Relaxed structures: I-42d SiO2(100) on Pna21 CdP2(100)

3 cells of SiO2(100) on 4 of CdP2(100), with [001] along [01-1]; the film is strained by +4.5% and +0.0% in the plane and −0.6% along its normal. The learned potential PET-MAD placed the film on the substrate, for up to three pairs of terminations. DFT then relaxed up to 6 Å on each side of the interface, with the rest of the substrate held and the rest of the film rigid, and the same atoms of each slab alone.

The interface (32 Cd, 96 O, 64 P and 48 Si atoms), relaxed in r2SCAN+rVV10:
240
Lattice="5.1701 5.4024 0 -10.3401 10.8047 0 0 0 51.84" pbc="T T F"
P -0.648 2.498 6.708
P -5.818 7.901 6.708
P -0.648 7.901 6.708
P -5.818 13.303 6.708
Cd -2.375 6.047 6.993
Cd 2.795 6.047 6.993
Cd -7.545 11.449 6.993
Cd -2.375 11.449 6.993
P -1.759 3.843 8
P 3.411 3.843 8
P -6.929 9.245 8
P -1.759 9.245 8
P 0.71 1.497 8.152
P -4.46 6.899 8.152
P 0.71 6.899 8.152
P -4.46 12.302 8.152
P 1.788 3.017 9.259
P -3.382 8.42 9.259
P 1.788 8.42 9.259
P -3.382 13.822 9.259
Cd 0.014 4.845 9.599
Cd -5.156 10.248 9.599
Cd 0.014 10.248 9.599
Cd -5.156 15.65 9.599
Cd -2.582 7.562 11.492
Cd 2.588 7.562 11.492
Cd -7.752 12.965 11.492
Cd -2.582 12.965 11.492
P -0.795 5.72 11.827
P 4.375 5.72 11.827
P -5.965 11.122 11.827
P -0.795 11.122 11.827
P -1.813 4.176 12.951
P 3.357 4.176 12.951
P -6.983 9.579 12.951
P -1.813 9.579 12.951
P 0.772 1.226 13.075
P -4.398 6.628 13.075
P 0.772 6.628 13.075
P -4.398 12.031 13.075
P -3.38 5.085 14.199
P 1.79 5.085 14.199
P -8.55 10.487 14.199
P -3.38 10.487 14.199
Cd 0.003 3.242 14.534
Cd -5.167 8.645 14.534
Cd 0.003 8.645 14.534
Cd -5.167 14.047 14.534
Cd -2.582 5.944 16.452
Cd 2.588 5.943 16.452
Cd -7.752 11.346 16.452
Cd -2.582 11.346 16.452
P -0.795 2.384 16.787
P -5.965 7.786 16.787
P -0.795 7.786 16.787
P -5.965 13.188 16.787
P -1.813 3.927 17.91
P 3.357 3.927 17.91
P -6.983 9.33 17.91
P -1.813 9.33 17.91
P 0.772 1.475 18.035
P -4.398 6.878 18.035
P 0.772 6.877 18.035
P -4.398 12.28 18.035
P 1.79 3.019 19.159
P -3.38 8.421 19.159
P 1.79 8.421 19.159
P -3.38 13.823 19.159
Cd 0.003 4.861 19.494
Cd -5.167 10.264 19.494
Cd 0.003 10.264 19.494
Cd -5.167 15.666 19.494
Cd 2.803 7.477 21.262
Cd -7.614 12.919 21.369
Cd -2.648 7.816 21.498
Cd -2.82 12.893 21.537
P -0.879 5.955 21.55
P 4.594 5.722 21.751
P -1.048 10.972 21.779
P -5.93 11.022 21.887
P 3.359 4.243 22.716
P -1.72 4.329 22.667
P -4.462 6.511 22.721
P 0.858 6.69 22.71
P 0.936 1.212 23.039
P -7.069 9.497 22.97
P -1.827 9.543 23.244
P -4.567 12.061 23.309
P -3.545 4.786 23.599
P 1.907 5.311 23.976
Cd 0.238 3.357 24.152
P -8.669 10.33 24.27
Cd -5.265 8.408 24.352
P -3.529 10.455 24.38
Cd 0.268 8.242 24.734
Cd -5.751 14.155 24.841
O -7.976 11.09 25.512
O -1.119 3.674 25.754
O -4.817 7.156 25.945
O -2.132 7.028 26.378
O -5.551 10.714 26.398
O 1.39 3.43 26.456
Si -3.964 10.51 26.694
Si -0.55 7.069 26.802
Si 2.966 3.286 26.856
Si -0.111 3.98 26.934
Si -3.609 7.432 26.922
Si -7.046 11.103 26.877
O -0.033 5.585 27.281
O -3.542 9.071 27.258
O -7.18 12.572 27.514
O -3.571 11.648 27.773
O -7.462 9.973 27.933
O 3.15 4.399 28.032
O -0.405 8.064 28.101
O -0.408 3.084 28.253
O -3.778 6.569 28.282
O 2.16 8.196 28.731
O -1.216 11.751 28.756
O -4.725 15.404 28.756
Si 4.1 4.844 29.25
Si -8.398 9.674 29.224
Si -2.751 11.977 29.153
Si -1.512 2.569 29.288
Si -4.899 6.112 29.33
Si 0.652 8.423 29.264
O 3.872 6.395 29.639
O -3.051 13.511 29.594
O 0.457 9.962 29.743
O -3.134 11.012 30.4
O 0.419 7.425 30.517
O -8.051 10.652 30.463
O -6.49 14.667 30.513
O -1.312 3.489 30.602
O -4.749 7.107 30.594
O 1.311 3.66 31.159
O -2.135 7.274 31.161
O -5.578 10.885 31.183
Si 2.827 3.426 31.679
Si -0.196 3.916 31.679
Si -0.62 7.028 31.679
Si -3.642 7.518 31.679
Si -4.067 10.63 31.679
Si -7.089 11.119 31.679
O -0.409 5.472 32.09
O -3.856 9.074 32.09
O -7.303 12.675 32.09
O -0.449 2.931 32.935
O 3.08 4.411 32.935
O -3.896 6.533 32.935
O -0.366 8.012 32.935
O -7.343 10.134 32.935
O -3.813 11.614 32.935
O 2.177 8.178 33.587
O -1.269 11.779 33.587
O -4.716 15.381 33.587
Si -1.482 2.526 34.108
Si 4.113 4.817 34.108
Si -4.929 6.128 34.108
Si 0.666 8.418 34.108
Si -8.375 9.729 34.108
Si -2.781 12.02 34.108
O 3.899 6.373 34.519
O 0.452 9.974 34.519
O -2.995 13.576 34.519
O -1.228 3.51 35.364
O -4.675 7.112 35.364
O 0.413 7.433 35.364
O -8.122 10.714 35.364
O -3.034 11.035 35.364
O -6.481 14.636 35.364
O 1.316 3.675 36.016
O -2.131 7.277 36.016
O -5.578 10.879 36.016
Si 2.827 3.426 36.537
Si -0.196 3.916 36.537
Si -0.62 7.028 36.537
Si -3.642 7.518 36.537
Si -4.067 10.63 36.537
Si -7.089 11.119 36.537
O -0.409 5.472 36.948
O -3.856 9.074 36.948
O -7.303 12.675 36.948
O -0.449 2.931 37.793
O 3.08 4.411 37.793
O -3.896 6.533 37.793
O -0.366 8.012 37.793
O -7.343 10.134 37.793
O -3.813 11.614 37.793
O 2.177 8.178 38.445
O -1.269 11.779 38.445
O -4.716 15.381 38.445
Si -1.482 2.526 38.966
Si 4.113 4.817 38.966
Si -4.929 6.128 38.966
Si 0.666 8.418 38.966
Si -8.375 9.729 38.966
Si -2.781 12.02 38.966
O 3.899 6.373 39.377
O 0.452 9.974 39.377
O -2.995 13.576 39.377
O 0.423 7.466 40.246
O -3.024 11.067 40.246
O -6.471 14.669 40.246
O -1.242 3.448 40.277
O -4.688 7.05 40.277
O -8.135 10.651 40.277
O 1.311 3.741 40.851
O -2.135 7.343 40.851
O -5.582 10.944 40.851
Si 2.814 3.48 41.405
Si -0.187 3.983 41.371
Si -0.633 7.082 41.405
Si -3.633 7.585 41.371
Si -4.08 10.683 41.405
Si -7.08 11.187 41.371
O -0.473 5.509 41.754
O -3.92 9.111 41.754
O -7.366 12.712 41.754
O -0.393 3.049 42.724
O 3.048 4.413 42.682
O -3.839 6.651 42.724
O -0.398 8.014 42.682
O -7.286 10.252 42.724
O -3.845 11.616 42.682
O 2.16 8.249 43.136
O -1.287 11.85 43.136
O -4.733 15.452 43.136
Si -1.595 2.231 43.352
Si -5.042 5.832 43.352
Si -8.488 9.434 43.352
Si 4.074 4.646 43.95
Si 0.627 8.248 43.95
Si -2.82 11.85 43.95
O 3.927 6.334 44.126
O 0.48 9.935 44.126
O -2.966 13.537 44.126
O 0.609 7.371 45.184
O -2.837 10.972 45.184
O -6.284 14.574 45.184

The strained slab of I-42d SiO2(100) alone (96 O and 48 Si atoms), relaxed in r2SCAN+rVV10:
144
Lattice="5.1701 5.4024 0 -10.3401 10.8047 0 0 0 33.6" pbc="T T F"
O -1.431 3.789 7.107
O -4.877 7.391 7.107
O -8.324 10.992 7.107
O 1.334 3.756 7.705
O -2.113 7.357 7.705
O -5.56 10.959 7.705
Si -0.306 3.962 8.106
Si -3.752 7.564 8.106
Si -7.199 11.165 8.106
Si 2.557 3.363 8.584
Si -0.89 6.965 8.584
Si -4.337 10.567 8.584
O -0.211 5.573 8.751
O -3.658 9.175 8.751
O -7.105 12.776 8.751
O 3.214 4.531 9.422
O -0.233 8.132 9.422
O -3.679 11.734 9.422
O -0.259 3.052 9.506
O -3.706 6.654 9.506
O -7.152 10.255 9.506
O 2.317 8.166 10.116
O -1.13 11.768 10.116
O -4.576 15.369 10.116
Si -1.323 2.586 10.61
Si 4.28 4.882 10.626
Si -4.77 6.188 10.61
Si 0.833 8.483 10.626
Si -8.217 9.789 10.61
Si -2.614 12.085 10.626
O 4.09 6.431 11.023
O 0.644 10.033 11.023
O -2.803 13.635 11.023
O -1.139 3.547 11.905
O -4.585 7.149 11.905
O 0.495 7.495 11.86
O -8.032 10.751 11.905
O -2.951 11.097 11.86
O -6.398 14.698 11.86
O 1.421 3.725 12.53
O -2.026 7.327 12.53
O -5.472 10.929 12.53
Si 2.932 3.48 13.052
Si -0.09 3.97 13.052
Si -0.514 7.082 13.052
Si -3.537 7.572 13.052
Si -3.961 10.684 13.052
Si -6.984 11.173 13.052
O -0.304 5.526 13.462
O -3.751 9.128 13.462
O -7.197 12.729 13.462
O -0.343 2.985 14.308
O 3.186 4.465 14.308
O -3.79 6.587 14.308
O -0.261 8.066 14.308
O -7.237 10.188 14.308
O -3.708 11.668 14.308
O 2.283 8.231 14.96
O -1.164 11.833 14.96
O -4.61 15.435 14.96
Si -1.376 2.58 15.48
Si 4.218 4.87 15.481
Si -4.823 6.182 15.48
Si 0.772 8.472 15.481
Si -8.27 9.783 15.48
Si -2.675 12.074 15.481
O 4.005 6.426 15.891
O 0.558 10.028 15.891
O -2.889 13.63 15.891
O -1.123 3.564 16.737
O -4.569 7.166 16.737
O 0.518 7.487 16.737
O -8.016 10.768 16.737
O -2.929 11.089 16.737
O -6.375 14.69 16.737
O 1.421 3.729 17.389
O -2.025 7.331 17.389
O -5.472 10.933 17.389
Si 2.932 3.48 17.909
Si -0.09 3.97 17.91
Si -0.514 7.082 17.909
Si -3.537 7.572 17.91
Si -3.961 10.684 17.909
Si -6.984 11.173 17.91
O -0.304 5.526 18.32
O -3.751 9.128 18.32
O -7.197 12.729 18.32
O -0.343 2.985 19.166
O 3.186 4.465 19.166
O -3.79 6.587 19.166
O -0.261 8.066 19.166
O -7.237 10.188 19.166
O -3.708 11.668 19.166
O 2.283 8.231 19.818
O -1.164 11.833 19.818
O -4.61 15.435 19.818
Si -1.376 2.58 20.338
Si 4.218 4.87 20.339
Si -4.823 6.182 20.338
Si 0.772 8.472 20.339
Si -8.27 9.783 20.338
Si -2.675 12.074 20.339
O 4.005 6.426 20.749
O 0.558 10.028 20.749
O -2.889 13.63 20.749
O -1.136 3.502 21.65
O -4.583 7.104 21.65
O 0.528 7.519 21.618
O -8.029 10.705 21.65
O -2.918 11.121 21.618
O -6.365 14.723 21.618
O 1.417 3.795 22.224
O -2.03 7.397 22.224
O -5.476 10.998 22.224
Si -0.081 4.037 22.744
Si -3.528 7.639 22.744
Si -6.975 11.24 22.744
Si 2.919 3.534 22.778
Si -0.527 7.135 22.778
Si -3.974 10.737 22.778
O -0.367 5.563 23.126
O -3.814 9.164 23.126
O -7.261 12.766 23.126
O -0.287 3.103 24.096
O 3.154 4.467 24.055
O -3.734 6.704 24.096
O -0.293 8.068 24.055
O -7.181 10.306 24.096
O -3.74 11.67 24.055
O 2.266 8.303 24.509
O -1.181 11.904 24.509
O -4.628 15.506 24.509
Si -1.489 2.285 24.724
Si -4.936 5.886 24.724
Si -8.383 9.488 24.724
Si 4.179 4.7 25.323
Si 0.733 8.302 25.323
Si -2.714 11.903 25.323
O 4.033 6.388 25.499
O 0.586 9.989 25.499
O -2.861 13.591 25.499
O 0.715 7.424 26.556
O -2.732 11.026 26.556
O -6.179 14.628 26.556
